Relaxed crystal structures

CuSO4·H2O (P-1), relaxed in r2SCAN+U:
{"group": "P-1", "cell": {"a": 5.031, "b": 5.168, "c": 7.593, "alpha": 108.06, "beta": 108.15, "gamma": 92.92}, "sites": [["Cu", "1a", 0, 0, 0], ["Cu", "1h", 0.5, 0.5, 0.5], ["H", "2i", 0.0313, 0.565, 0.6931], ["H", "2i", 0.1525, 0.5859, 0.2199], ["S", "2i", 0.3965, 0.0676, 0.7504], ["O", "2i", 0.1387, 0.4328, 0.2702], ["O", "2i", 0.2639, 0.1637, 0.9022], ["O", "2i", 0.2967, 0.1864, 0.5961], ["O", "2i", 0.2882, 0.8417, 0.1544], ["O", "2i", 0.3352, 0.7596, 0.671]]}

CuO (Pbam), relaxed in r2SCAN+U:
{"group": "Pbam", "cell": {"a": 10.606, "b": 5.385, "c": 2.905}, "sites": [["Cu", "4g", 0.8802, 0.4038, 0], ["Cu", "4h", 0.1306, 0.0901, 0.5], ["O", "4h", 0.9603, 0.2219, 0.5], ["O", "4h", 0.2057, 0.4212, 0.5]]}

Cu5O4 (Pmmm), relaxed in r2SCAN+U:
{"group": "Pmmm", "cell": {"a": 5.42, "b": 6.419, "c": 2.896}, "sites": [["Cu", "1c", 0, 0, 0.5], ["Cu", "2o", 0.5, 0.2035, 0], ["Cu", "2l", 0.2274, 0.5, 0.5], ["O", "4z", 0.2578, 0.2114, 0.5]]}
